Relaxed structures from a DFT study of a recoiling N atom in Si3N4; β-Si3N4 structure, off the threefold axes, bonded to 3 Si, 182-atom cell at 0 K, 34° from pointing at a bonded neighbour, on a line that passes 0.1 Å from the N atom 2.9 Å ahead

They can include metastable forms, forms that only their symmetry keeps from distorting, and reference structures, such as a clean host or a free molecule. Many lattices were held, and may come from another functional. Learned potentials proposed many of the starting structures, and made any amorphous part.

A supercell after a recoil (104 N and 78 Si atoms), relaxed in r2SCAN:
182
Lattice="11.4032 6.5836 0 11.4032 -6.5836 2.9051 7.6021 0 -11.6204" pbc="T T T"
Si 10.09 1.024 -10.92
N 20.422 4.64 -10.942
N 12.873 -0.212 -10.807
Si 13.022 1.512 -10.809
N 11.42 2.143 -10.846
N 16.223 2.18 -10.778
Si 18.841 3.946 -10.808
Si 10.05 -1.128 -9.813
N 11.427 -2.121 -9.425
Si 12.858 -1.16 -9.354
Si 20.402 -1.158 -9.351
N 25.181 0.21 -9.357
N 21.438 1.998 -9.351
Si 23.003 2.734 -9.367
N 14.226 -2.191 -9.337
N 19.031 -2.215 -9.329
Si 17.442 -1.522 -9.323
N 17.632 0.212 -9.32
N 13.817 1.967 -9.337
Si 15.408 2.671 -9.331
N 15.201 4.389 -9.343
N 18.03 4.451 -9.348
Si 16.592 5.429 -9.349
N 9.223 -0.531 -8.496
Si 16.81 -5.075 -7.896
N 20.062 -4.508 -7.894
N 15.214 -4.403 -7.894
Si 15.02 -2.688 -7.882
Si 22.591 -2.725 -7.921
N 16.601 -1.982 -7.881
N 24.17 -1.997 -7.915
N 12.843 -0.238 -7.897
N 20.438 -0.2 -7.899
N 28.017 -0.211 -7.898
Si 17.651 1.177 -7.876
Si 25.215 1.161 -7.912
Si 12.959 1.482 -7.902
Si 20.609 1.534 -7.902
N 11.301 2.026 -7.943
N 16.224 2.169 -7.887
N 19.03 2.247 -7.879
N 23.83 2.22 -7.919
Si 18.785 3.976 -7.86
N 16.612 6.365 -7.885
N 8.88 -1.736 -7.677
Si 9.869 0.967 -7.718
N 21.772 -2.244 -6.472
Si 24.993 -1.544 -6.46
Si 20.403 -1.176 -6.457
N 25.162 0.192 -6.468
N 13.798 1.967 -6.456
Si 23.022 2.679 -6.455
N 15.171 4.381 -6.457
Si 13.575 5.042 -6.495
N 17.648 -4.633 -6.442
Si 19.252 -3.959 -6.441
N 11.414 -2.196 -6.424
N 14.202 -2.184 -6.44
N 19.03 -2.23 -6.446
Si 17.441 -1.537 -6.435
Si 12.802 -1.167 -6.435
N 17.622 0.195 -6.441
N 21.432 1.987 -6.446
Si 15.396 2.666 -6.446
N 17.926 4.365 -6.396
Si 16.555 5.418 -6.428
Si 9.839 -1.522 -6.28
N 10.024 0.186 -6.215
Si 16.808 -5.078 -4.987
N 12.428 -4.401 -5.006
N 15.211 -4.403 -5.004
N 20.016 -4.435 -4.952
Si 22.542 -2.794 -5.021
Si 15.006 -2.685 -4.99
N 24.138 -2.051 -5.026
N 16.591 -1.98 -4.988
N 5.201 -0.207 -4.983
N 12.831 -0.211 -4.988
N 20.442 -0.223 -5.006
Si 17.618 1.141 -4.99
Si 25.223 1.15 -5.024
Si 12.994 1.513 -4.987
Si 20.598 1.509 -4.996
N 8.623 2.193 -4.951
N 16.206 2.154 -4.998
N 19.002 2.174 -4.983
Si 11.181 3.903 -5.003
Si 18.776 3.887 -4.958
N 12.753 4.615 -5.042
N 8.97 -2.02 -4.885
Si 10.027 1.181 -4.859
N 11.412 2.2 -4.948
Si 11.613 -3.905 -3.556
N 21.77 -2.239 -3.563
Si 20.398 -1.174 -3.554
N 25.174 0.188 -3.591
N 10.368 4.398 -3.553
N 15.2 4.389 -3.567
Si 13.609 5.064 -3.617
N 17.633 -4.621 -3.527
Si 19.213 -3.912 -3.509
N 11.404 -2.188 -3.527
N 14.191 -2.179 -3.545
N 19.006 -2.198 -3.534
Si 9.809 -1.523 -3.464
Si 17.416 -1.525 -3.534
Si 5.182 -1.159 -3.534
Si 12.792 -1.155 -3.535
N 17.593 0.197 -3.536
N 6.232 1.971 -3.538
N 13.833 1.966 -3.539
N 21.439 1.959 -3.547
Si 7.808 2.688 -3.513
Si 15.413 2.671 -3.545
N 17.974 4.389 -3.508
N 9.985 0.203 -3.443
Si 13.815 -5.431 -2.15
N 12.767 4.588 -2.19
Si 16.792 -5.068 -2.081
N 12.423 -4.398 -2.109
N 15.2 -4.394 -2.115
Si 7.397 -2.688 -2.065
Si 14.995 -2.677 -2.094
N 16.579 -1.974 -2.084
N 5.234 -0.204 -2.087
N 12.824 -0.203 -2.086
N 20.433 -0.219 -2.102
Si 17.626 1.153 -2.091
Si 5.401 1.52 -2.089
Si 12.997 1.521 -2.086
Si 20.607 1.507 -2.094
N 8.626 2.194 -2.06
N 11.403 2.192 -2.063
N 16.229 2.176 -2.097
N 19.014 2.182 -2.086
Si 11.181 3.903 -2.105
N 8.976 -1.977 -2.027
Si 10.018 1.162 -2.019
N 2.41 0.19 -0.821
Si 13.624 5.058 -0.79
N 13.792 -6.38 -0.719
Si 11.615 -3.899 -0.652
N 15.22 4.396 -0.687
N 10.038 -4.619 -0.642
N 6.595 -2.191 -0.614
N 11.409 -2.182 -0.629
N 14.189 -2.173 -0.644
N 18.997 -2.183 -0.622
Si 9.82 -1.51 -0.593
Si 17.409 -1.51 -0.634
Si 5.207 -1.159 -0.643
Si 20.383 -1.155 -0.641
Si 12.794 -1.147 -0.633
N 9.996 0.214 -0.579
N 17.587 0.213 -0.635
N 6.24 1.975 -0.637
N 13.84 1.973 -0.638
Si 7.818 2.687 -0.614
Si 15.424 2.677 -0.646
N 10.394 4.413 -0.642
Si 13.832 -5.411 0.708
N 12.432 -4.397 0.788
N 15.217 -4.383 0.772
Si 7.418 -2.686 0.829
Si 14.999 -2.673 0.803
N 16.577 -1.963 0.815
N 12.828 -0.198 0.823
N 20.421 -0.209 0.813
Si 17.619 1.165 0.816
Si 13.005 1.533 0.82
Si 20.612 1.512 0.816
N 11.418 2.219 0.835
N 16.227 2.202 0.814
N 19.019 2.185 0.82
N 8.996 -1.972 0.853
Si 10.037 1.175 0.858
N 10.049 -4.628 2.27
Si 11.647 -3.943 2.274
N 14.187 -2.198 2.258
N 19.005 -2.184 2.279
Si 17.409 -1.517 2.267
Si 20.394 -1.155 2.268

A supercell after a recoil (104 N and 78 Si atoms), relaxed in r2SCAN:
182
Lattice="11.4032 6.5836 0 11.4032 -6.5836 2.9051 7.6021 0 -11.6204" pbc="T T T"
N 13.049 -0.101 -10.858
Si 13.044 1.612 -10.827
N 11.429 2.224 -10.795
N 16.237 2.178 -10.815
Si 18.736 3.892 -10.818
N 20.246 4.744 -10.82
Si 10.03 1.198 -10.675
N 14.128 -2.191 -9.357
N 18.98 -2.214 -9.35
Si 9.681 -1.761 -9.352
Si 17.397 -1.523 -9.356
N 11.308 -1.35 -9.352
Si 20.356 -1.171 -9.351
Si 12.948 -0.926 -9.354
N 17.585 0.203 -9.355
N 13.846 2.056 -9.351
Si 23.016 2.304 -9.35
Si 15.447 2.698 -9.354
N 15.214 4.402 -9.352
N 17.939 4.366 -9.353
N 25.257 0.182 -9.349
N 21.451 1.596 -9.35
N 22.373 3.8 -9.346
Si 16.583 5.443 -9.349
Si 10.032 1.195 -8.028
Si 16.805 -5.065 -7.904
N 15.218 -4.391 -7.909
N 20.01 -4.397 -7.88
Si 14.972 -2.683 -7.901
Si 22.594 -2.645 -7.89
N 16.549 -1.957 -7.905
N 24.179 -1.944 -7.891
N 20.323 -0.263 -7.867
N 28.034 -0.204 -7.901
Si 25.285 1.109 -7.881
Si 17.622 1.153 -7.902
Si 20.578 1.438 -7.887
Si 13.049 1.61 -7.874
N 23.853 2.047 -7.877
N 11.433 2.218 -7.907
N 16.233 2.193 -7.889
N 19.015 2.19 -7.909
Si 18.734 3.897 -7.886
N 20.244 4.746 -7.883
N 16.639 6.384 -7.895
N 13.052 -0.103 -7.848
N 11.418 -2.171 -6.528
Si 9.823 -1.472 -6.491
Si 12.815 -1.124 -6.462
N 10.04 0.242 -6.525
N 21.431 1.965 -6.466
Si 23.022 2.678 -6.488
N 17.617 -4.614 -6.447
Si 19.185 -3.899 -6.443
N 14.171 -2.205 -6.443
N 18.966 -2.199 -6.425
N 21.774 -2.171 -6.436
Si 17.384 -1.507 -6.447
Si 25.028 -1.521 -6.433
Si 20.351 -1.179 -6.422
N 17.58 0.216 -6.443
N 25.262 0.188 -6.419
N 13.842 2.064 -6.409
Si 15.44 2.711 -6.426
N 15.208 4.42 -6.439
N 17.949 4.383 -6.43
Si 13.615 5.082 -6.428
Si 16.586 5.447 -6.437
Si 16.793 -5.06 -4.991
N 12.417 -4.405 -5.014
N 15.205 -4.389 -4.986
N 20.013 -4.4 -5.012
Si 14.986 -2.678 -4.99
Si 22.601 -2.653 -4.989
N 16.561 -1.958 -4.992
N 8.985 -1.94 -5.032
N 24.181 -1.947 -4.98
N 5.223 -0.193 -4.987
N 12.838 -0.188 -5
N 20.407 -0.206 -4.987
Si 10.046 1.167 -5.044
Si 17.628 1.167 -4.991
Si 25.226 1.159 -4.985
Si 13.014 1.543 -4.982
Si 20.605 1.52 -5.001
N 8.633 2.171 -5.015
N 11.421 2.21 -4.999
N 16.235 2.196 -4.974
N 19.017 2.201 -4.999
Si 11.207 3.923 -4.988
Si 18.805 3.918 -5
N 12.784 4.643 -4.97
Si 11.62 -3.907 -3.554
N 11.407 -2.189 -3.57
Si 9.817 -1.507 -3.568
Si 12.788 -1.147 -3.554
N 10.014 0.216 -3.578
N 6.24 1.98 -3.552
Si 7.832 2.664 -3.555
N 17.633 -4.605 -3.545
Si 19.218 -3.907 -3.548
N 14.182 -2.176 -3.54
N 19.005 -2.19 -3.541
N 21.792 -2.171 -3.535
Si 17.412 -1.511 -3.545
Si 20.388 -1.152 -3.535
Si 5.196 -1.141 -3.534
N 17.594 0.214 -3.543
N 25.201 0.22 -3.525
N 13.845 1.978 -3.522
N 21.439 1.97 -3.548
Si 15.428 2.687 -3.516
N 10.4 4.412 -3.535
N 15.215 4.404 -3.512
N 17.996 4.416 -3.547
Si 13.623 5.086 -3.513
Si 13.831 -5.421 -2.069
Si 16.801 -5.053 -2.091
N 12.426 -4.408 -2.093
N 15.211 -4.382 -2.083
Si 7.396 -2.675 -2.099
Si 14.995 -2.669 -2.089
N 8.975 -1.958 -2.112
N 16.58 -1.966 -2.091
N 5.235 -0.186 -2.084
N 12.808 -0.21 -2.095
N 20.427 -0.207 -2.087
Si 10.042 1.154 -2.112
Si 17.631 1.158 -2.087
Si 5.405 1.545 -2.095
Si 13.01 1.516 -2.077
Si 20.603 1.516 -2.095
N 8.639 2.167 -2.105
N 11.422 2.199 -2.088
N 16.228 2.185 -2.06
N 19.015 2.195 -2.097
Si 11.209 3.916 -2.084
N 12.79 4.646 -2.051
N 11.381 -2.221 -0.661
Si 12.757 -1.188 -0.661
N 9.998 0.203 -0.653
N 17.662 0.181 -0.658
N 6.237 2.063 -0.671
Si 7.843 2.689 -0.656
N 10.35 4.379 -0.654
N 13.811 -6.359 -0.602
N 10.037 -4.629 -0.641
Si 11.617 -3.927 -0.639
N 6.578 -2.2 -0.647
N 14.179 -2.178 -0.64
N 19.022 -2.207 -0.639
Si 9.801 -1.522 -0.65
Si 17.432 -1.531 -0.645
Si 20.396 -1.158 -0.636
Si 5.216 -1.124 -0.623
N 2.433 0.247 -0.558
N 13.835 1.96 -0.612
Si 15.424 2.679 -0.588
N 15.222 4.414 -0.551
Si 13.626 5.114 -0.591
N 12.428 -4.41 0.825
N 15.216 -4.369 0.827
Si 7.375 -2.684 0.81
Si 14.994 -2.656 0.817
N 8.955 -1.962 0.809
N 16.578 -1.949 0.81
N 12.725 -0.268 0.783
N 20.423 -0.205 0.813
Si 10.027 1.144 0.807
Si 17.687 1.106 0.802
Si 12.98 1.433 0.806
Si 20.612 1.515 0.811
N 16.256 2.049 0.799
N 11.417 2.186 0.821
N 19.024 2.192 0.816
Si 13.843 -5.413 0.863
N 10.037 -4.627 2.266
Si 11.612 -3.92 2.271
N 14.182 -2.156 2.273
N 19.017 -2.188 2.268
Si 17.423 -1.532 2.268
Si 20.385 -1.147 2.264
